Relaxed structures: Ag2CdO4

In Ag2CdO4, one Cd atom in 4 was replaced by Zn or Hg. All runs used one cell of 28 atoms, in which the atoms and the lattice relaxed.

Ag2CdO4 (C2/c), relaxed in HSE06 (VASP):
{"group": "C2/c", "cell": {"a": 8.349, "b": 9.984, "c": 5.905, "beta": 134.99}, "sites": [["Ag", "4b", 0, 0.5, 0], ["Ag", "4c", 0.25, 0.25, 0], ["Cd", "4e", 0, 0.125, 0.25], ["O", "8f", 0.1537, 0.3254, 0.1986], ["O", "8f", 0.2051, 0.0754, 0.109]]}

Ag2CdO4 (C2/c), relaxed in PBEsol (VASP) (doubtful: it relaxed to a cell whose proportions differ from the given one's by over 8%):
{"group": "C2/c", "cell": {"a": 8.288, "b": 9.987, "c": 5.861, "beta": 135.0}, "sites": [["Ag", "4a", 0, 0, 0], ["Ag", "4c", 0.25, 0.25, 0], ["Cd", "4e", 0, 0.375, 0.25], ["O", "8f", 0.1549, 0.1754, 0.6047], ["O", "8f", 0.1997, 0.4254, 0.7948]]}

Ag2CdO4 (started in C2/c), relaxed in r2SCAN (VASP):
{"group": "I4_1/a", "origin": 2, "cell": {"a": 5.884, "c": 10.04}, "sites": [["Ag", "8c", 0, 0, 0], ["Cd", "4b", 0, 0.25, 0.625], ["O", "16f", 0.1534, 0.0499, 0.8243]]}

Zn substituting for Cd in Ag2CdO4 (C2/c), 1 in 4, relaxed in HSE06 (VASP):
{"group": "C2", "cell": {"a": 8.258, "b": 10.079, "c": 8.236, "beta": 90.02}, "sites": [["Ag", "4c", 0.1228, 0.1248, 0.1297], ["Ag", "4c", 0.1238, 0.8756, 0.8706], ["Ag", "4c", 0.1271, 0.3786, 0.3765], ["Ag", "4c", 0.1315, 0.6268, 0.6201], ["Cd", "2a", 0, 0.5003, 0], ["Cd", "4c", 0.2494, 0.7476, 0.2492], ["O", "4c", 0.0212, 0.2981, 0.1842], ["O", "4c", 0.0249, 0.7988, 0.6722], ["O", "4c", 0.0643, 0.5494, 0.275], ["O", "4c", 0.0659, 0.044, 0.7602], ["O", "4c", 0.1787, 0.2083, 0.4806], ["O", "4c", 0.1825, 0.7033, 0.9741], ["O", "4c", 0.2228, 0.9528, 0.0683], ["O", "4c", 0.2447, 0.4579, 0.5632], ["Zn", "2b", 0, 0.968, 0.5]]}

Zn substituting for Cd in Ag2CdO4 (C2/c), 1 in 4, relaxed in PBEsol (VASP) (doubtful: it relaxed to a cell whose proportions differ from the given one's by over 8%):
{"group": "C2", "cell": {"a": 8.201, "b": 10.049, "c": 8.167, "beta": 90.02}, "sites": [["Ag", "4c", 0.1225, 0.375, 0.3702], ["Ag", "4c", 0.1238, 0.6245, 0.6302], ["Ag", "4c", 0.1265, 0.1224, 0.1236], ["Ag", "4c", 0.1319, 0.8744, 0.8796], ["Cd", "2b", 0, 0.9996, 0.5], ["Cd", "4c", 0.2479, 0.7509, 0.2496], ["O", "4c", 0.0176, 0.2003, 0.3192], ["O", "4c", 0.0232, 0.7007, 0.8311], ["O", "4c", 0.0666, 0.4554, 0.7467], ["O", "4c", 0.0679, 0.9492, 0.2271], ["O", "4c", 0.1726, 0.296, 0.0182], ["O", "4c", 0.1803, 0.7978, 0.5225], ["O", "4c", 0.2253, 0.5483, 0.4292], ["O", "4c", 0.2478, 0.045, 0.9342], ["Zn", "2a", 0, 0.5209, 0]]}

Zn substituting for Cd in Ag2CdO4 (C2/c), 1 in 4, relaxed in r2SCAN (VASP):
{"group": "C2", "cell": {"a": 8.229, "b": 10.109, "c": 8.202, "beta": 90.02}, "sites": [["Ag", "4c", 0.1224, 0.3751, 0.37], ["Ag", "4c", 0.1238, 0.6245, 0.6301], ["Ag", "4c", 0.1267, 0.1221, 0.1235], ["Ag", "4c", 0.1321, 0.8742, 0.8798], ["Cd", "2b", 0, 0.9996, 0.5], ["Cd", "4c", 0.248, 0.7512, 0.2498], ["O", "4c", 0.0183, 0.2002, 0.3193], ["O", "4c", 0.0238, 0.7005, 0.8313], ["O", "4c", 0.0674, 0.4553, 0.7457], ["O", "4c", 0.068, 0.9492, 0.2264], ["O", "4c", 0.1729, 0.2952, 0.0186], ["O", "4c", 0.1798, 0.798, 0.5235], ["O", "4c", 0.2244, 0.5485, 0.4288], ["O", "4c", 0.248, 0.0446, 0.9341], ["Zn", "2a", 0, 0.5232, 0]]}

Hg substituting for Cd in Ag2CdO4 (C2/c), 1 in 4, relaxed in HSE06 (VASP):
{"group": "C2", "cell": {"a": 8.377, "b": 9.998, "c": 8.382, "beta": 90.01}, "sites": [["Ag", "4c", 0.1229, 0.8747, 0.8736], ["Ag", "4c", 0.1254, 0.6252, 0.6231], ["Ag", "4c", 0.1254, 0.1248, 0.1255], ["Ag", "4c", 0.1257, 0.3752, 0.3756], ["Cd", "2b", 0, 0.0005, 0.5], ["Cd", "4c", 0.2491, 0.25, 0.7497], ["Hg", "2a", 0, 0.4995, 0], ["O", "4c", 0.0243, 0.7009, 0.8166], ["O", "4c", 0.027, 0.2008, 0.3206], ["O", "4c", 0.0711, 0.9508, 0.2256], ["O", "4c", 0.0716, 0.4499, 0.7196], ["O", "4c", 0.1794, 0.8, 0.5255], ["O", "4c", 0.1832, 0.2982, 0.0261], ["O", "4c", 0.22, 0.0495, 0.9286], ["O", "4c", 0.2255, 0.5499, 0.429]]}

Hg substituting for Cd in Ag2CdO4 (C2/c), 1 in 4, relaxed in PBEsol (VASP) (doubtful: it relaxed to a cell whose proportions differ from the given one's by over 8%):
{"group": "C2", "cell": {"a": 8.318, "b": 10.011, "c": 8.316, "beta": 90.01}, "sites": [["Ag", "4c", 0.1227, 0.6253, 0.6265], ["Ag", "4c", 0.1253, 0.8747, 0.8771], ["Ag", "4c", 0.1255, 0.3752, 0.3744], ["Ag", "4c", 0.1258, 0.1247, 0.1243], ["Cd", "2a", 0, 0.4994, 0], ["Cd", "4c", 0.2489, 0.2501, 0.7505], ["Hg", "2b", 0, 0.0006, 0.5], ["O", "4c", 0.0209, 0.7996, 0.6817], ["O", "4c", 0.0239, 0.2998, 0.1771], ["O", "4c", 0.0733, 0.5499, 0.2711], ["O", "4c", 0.0738, 0.0509, 0.7776], ["O", "4c", 0.1773, 0.6992, 0.9779], ["O", "4c", 0.1817, 0.2014, 0.4774], ["O", "4c", 0.2226, 0.4498, 0.5739], ["O", "4c", 0.2287, 0.9494, 0.0733]]}

Hg substituting for Cd in Ag2CdO4 (C2/c), 1 in 4, relaxed in r2SCAN (VASP):
{"group": "C2", "cell": {"a": 8.353, "b": 10.06, "c": 8.352, "beta": 90.01}, "sites": [["Ag", "4c", 0.1225, 0.6253, 0.6266], ["Ag", "4c", 0.1253, 0.8747, 0.8772], ["Ag", "4c", 0.1256, 0.3752, 0.3744], ["Ag", "4c", 0.1259, 0.1247, 0.1243], ["Cd", "2a", 0, 0.4993, 0], ["Cd", "4c", 0.2488, 0.2502, 0.7506], ["Hg", "2b", 0, 0.0007, 0.5], ["O", "4c", 0.0218, 0.8, 0.6812], ["O", "4c", 0.0252, 0.3002, 0.1765], ["O", "4c", 0.0741, 0.5502, 0.2719], ["O", "4c", 0.0746, 0.0514, 0.7791], ["O", "4c", 0.1766, 0.6988, 0.9768], ["O", "4c", 0.1814, 0.201, 0.4764], ["O", "4c", 0.221, 0.4493, 0.5749], ["O", "4c", 0.2278, 0.949, 0.074]]}
